Relaxed surfaces of LuGaO3 (P63cm)

Miller indices refer to the conventional cell with roughly a = 5.9 Å, c = 11.6 Å. A slab's termination, or an adsorbate's site, needn't be the most stable one. Unless it was free, the lattice is the bulk crystal's, which may come from another functional.

A (10-10) slab with H2O added as an adsorbate (Ga12H2Lu12O37), relaxed in r2SCAN with the first 20 atoms held:
63
Lattice="5.9334 0 0 0 11.6146 0 0 0 24.0936" pbc="T T F"
O 1.731 4.96 6.387
O 4.193 10.767 6.387
O 2.018 1.348 6.532
O 3.905 7.156 6.532
Lu 5.855 0.563 6.641
O 5.79 2.839 6.638
Lu 0.068 6.371 6.64
O 0.133 8.647 6.639
Ga 1.707 3.156 6.744
Ga 4.215 8.964 6.745
Lu 2.939 0.021 8.093
Lu 2.983 5.827 8.093
Ga 4.879 3.194 8.232
O 5.107 5.124 8.168
Ga 1.043 9.001 8.233
O 0.817 10.932 8.169
O 4.721 1.247 8.29
O 2.95 3.475 8.279
O 1.202 7.054 8.289
O 2.974 9.283 8.279
O 2.04 1.306 9.769
O 3.884 7.112 9.772
O 5.89 2.976 9.919
O 0.034 8.792 9.92
Lu 5.918 0.469 9.984
Ga 1.952 3.202 9.968
Lu 0.006 6.278 9.987
Ga 3.969 9.005 9.973
O 1.896 5.071 10.079
O 4.027 10.88 10.075
O 4.86 5.071 11.512
O 1.064 10.887 11.518
Lu 2.951 0.467 11.603
Ga 4.919 3.199 11.614
Lu 2.973 6.283 11.624
Ga 1.003 9.009 11.619
O 2.926 2.971 11.672
O 2.995 8.788 11.674
O 5.006 1.301 11.82
O 0.915 7.112 11.819
O 1.764 1.255 13.316
Ga 1.91 3.198 13.345
O 5.912 3.466 13.303
O 4.161 7.046 13.317
O 5.93 9.295 13.297
O 2.145 5.114 13.425
Ga 4.005 8.978 13.372
O 3.777 10.923 13.428
Lu 5.9 0.02 13.483
Lu 0.007 5.837 13.485
Ga 4.684 3.152 14.843
Ga 1.236 8.973 14.833
Lu 2.881 0.534 14.953
O 4.964 1.349 15.045
O 2.797 2.856 14.995
Lu 2.994 6.358 15.032
O 0.902 7.181 15.027
O 3.085 8.651 14.97
O 4.765 4.937 15.237
O 1.208 10.774 15.199
H 2.18 3.994 16.033
H 0.966 4.969 16.395
O 1.926 4.859 16.474

A (10-10) slab with H2O added as an adsorbate (Ga12H2Lu12O37), relaxed in r2SCAN with the first 20 atoms held:
63
Lattice="5.9334 0 0 0 11.6146 0 0 0 24.0936" pbc="T T F"
O 1.731 4.96 6.387
O 4.193 10.767 6.387
O 2.018 1.348 6.532
O 3.905 7.156 6.532
Lu 5.855 0.563 6.641
O 5.79 2.839 6.638
Lu 0.068 6.371 6.64
O 0.133 8.647 6.639
Ga 1.707 3.156 6.744
Ga 4.215 8.964 6.745
Lu 2.939 0.021 8.093
Lu 2.983 5.827 8.093
Ga 4.879 3.194 8.232
O 5.107 5.124 8.168
Ga 1.043 9.001 8.233
O 0.817 10.932 8.169
O 4.721 1.247 8.29
O 2.95 3.475 8.279
O 1.202 7.054 8.289
O 2.974 9.283 8.279
O 2.039 1.296 9.781
O 3.891 7.119 9.759
O 5.888 2.972 9.919
O 0.035 8.798 9.917
Lu 5.914 0.469 9.987
Ga 1.956 3.19 9.97
Lu 0.006 6.273 9.981
Ga 3.971 9.016 9.967
O 1.897 5.066 10.076
O 4.023 10.887 10.088
O 4.845 5.068 11.495
O 1.055 10.889 11.534
Ga 4.919 3.196 11.61
Lu 2.977 6.291 11.597
Ga 1.004 9.009 11.608
Lu 2.943 0.468 11.656
O 2.928 2.949 11.669
O 2.99 8.797 11.657
O 5.012 1.299 11.835
O 0.92 7.111 11.808
O 0.017 3.493 13.271
O 4.178 7.074 13.299
O 0.008 9.259 13.29
O 1.769 1.228 13.388
Ga 1.94 3.177 13.353
O 2.159 5.124 13.387
Ga 3.97 9.024 13.357
Lu 5.909 0.035 13.477
Lu 0.022 5.814 13.46
O 3.789 10.933 13.474
Ga 4.754 3.215 14.826
Ga 1.123 8.809 14.82
O 2.908 2.918 14.922
Lu 3.035 6.341 14.932
O 2.969 8.637 14.886
O 5.09 1.422 15.038
Lu 3.056 0.707 15.104
O 0.905 7.026 15.087
O 4.74 5 15.187
O 0.783 10.547 15.363
H 1.193 10.886 16.208
O 2.373 0.129 16.972
H 2.415 0.294 17.911

A (10-10) slab with NH3 added as an adsorbate (Ga12H3Lu12NO36), relaxed in r2SCAN with the first 20 atoms held:
64
Lattice="5.9334 0 0 0 11.6146 0 0 0 24.0936" pbc="T T F"
O 1.731 4.96 6.387
O 4.193 10.767 6.387
O 2.018 1.348 6.532
O 3.905 7.156 6.532
Lu 5.855 0.563 6.641
O 5.79 2.839 6.638
Lu 0.068 6.371 6.64
O 0.133 8.647 6.639
Ga 1.707 3.156 6.744
Ga 4.215 8.964 6.745
Lu 2.939 0.021 8.093
Lu 2.983 5.827 8.093
Ga 4.879 3.194 8.232
O 5.107 5.124 8.168
Ga 1.043 9.001 8.233
O 0.817 10.932 8.169
O 4.721 1.247 8.29
O 2.95 3.475 8.279
O 1.202 7.054 8.289
O 2.974 9.283 8.279
O 2.025 1.308 9.746
O 3.894 7.103 9.767
O 5.884 2.977 9.94
O 0.03 8.786 9.919
Lu 5.906 0.487 9.982
Ga 1.95 3.199 9.971
Lu 0.009 6.265 9.988
Ga 3.969 9.014 9.959
O 1.898 5.07 10.071
O 4.019 10.896 10.08
O 4.88 5.066 11.54
O 1.056 10.887 11.509
Lu 2.929 0.526 11.606
Lu 2.989 6.254 11.597
O 2.981 8.774 11.623
Ga 1.019 9.003 11.592
O 2.943 2.966 11.656
Ga 4.956 3.198 11.693
O 0.94 7.103 11.82
O 5.02 1.302 11.857
O 4.193 7.097 13.247
O 0.083 3.496 13.349
Ga 3.998 9.017 13.291
O 0.015 9.288 13.284
O 3.732 10.926 13.298
O 1.691 1.251 13.352
Ga 2.061 3.164 13.413
Lu 5.886 11.573 13.423
O 2.199 5.101 13.49
Lu 0.051 5.849 13.486
O 3.406 2.596 14.647
Ga 1.239 8.948 14.828
Lu 3.078 6.458 14.932
O 3.105 8.715 14.902
Lu 2.875 0.432 14.967
Ga 5.023 3.361 15.054
O 0.955 7.168 15.06
O 4.723 5.169 15.214
O 1.193 10.722 15.259
O 4.909 0.415 15.526
H 5.611 11.486 15.916
N 0.414 2.725 16.224
H 0.053 1.929 16.735
H 0.671 3.435 16.903

A (10-10) slab with NH3 added as an adsorbate (Ga12H3Lu12NO36), relaxed in r2SCAN with the first 20 atoms held:
64
Lattice="5.9334 0 0 0 11.6146 0 0 0 24.0936" pbc="T T F"
O 1.731 4.96 6.387
O 4.193 10.767 6.387
O 2.018 1.348 6.532
O 3.905 7.156 6.532
Lu 5.855 0.563 6.641
O 5.79 2.839 6.638
Lu 0.068 6.371 6.64
O 0.133 8.647 6.639
Ga 1.707 3.156 6.744
Ga 4.215 8.964 6.745
Lu 2.939 0.021 8.093
Lu 2.983 5.827 8.093
Ga 4.879 3.194 8.232
O 5.107 5.124 8.168
Ga 1.043 9.001 8.233
O 0.817 10.932 8.169
O 4.721 1.247 8.29
O 2.95 3.475 8.279
O 1.202 7.054 8.289
O 2.974 9.283 8.279
O 2.04 1.307 9.768
O 3.882 7.11 9.775
O 5.89 2.977 9.919
O 0.033 8.788 9.92
Lu 5.919 0.47 9.983
Ga 1.953 3.203 9.969
Lu 0.006 6.278 9.988
Ga 3.969 9.005 9.972
O 1.895 5.073 10.079
O 4.029 10.88 10.072
O 4.86 5.071 11.515
O 1.065 10.886 11.511
Lu 2.952 0.466 11.597
Ga 4.919 3.199 11.614
Lu 2.974 6.281 11.624
Ga 1.006 9.009 11.616
O 2.926 2.979 11.674
O 2.997 8.789 11.672
O 5.005 1.301 11.82
O 0.919 7.112 11.819
O 1.763 1.249 13.303
O 5.917 3.464 13.301
O 4.167 7.053 13.309
O 0.005 9.301 13.297
Ga 1.915 3.195 13.354
O 2.137 5.117 13.449
Ga 4.012 8.98 13.367
O 3.784 10.923 13.418
Lu 5.905 0.022 13.482
Lu 0.004 5.837 13.488
Ga 4.69 3.149 14.836
Ga 1.245 8.979 14.828
Lu 2.893 0.539 14.937
O 2.822 2.828 14.972
Lu 2.995 6.363 15.025
O 0.902 7.19 15.024
O 3.094 8.653 14.969
O 4.987 1.344 15.059
O 4.757 4.94 15.231
O 1.217 10.778 15.204
H 2.173 4.054 16.32
N 1.957 4.967 16.744
H 0.954 5.128 16.667
H 2.196 4.922 17.726
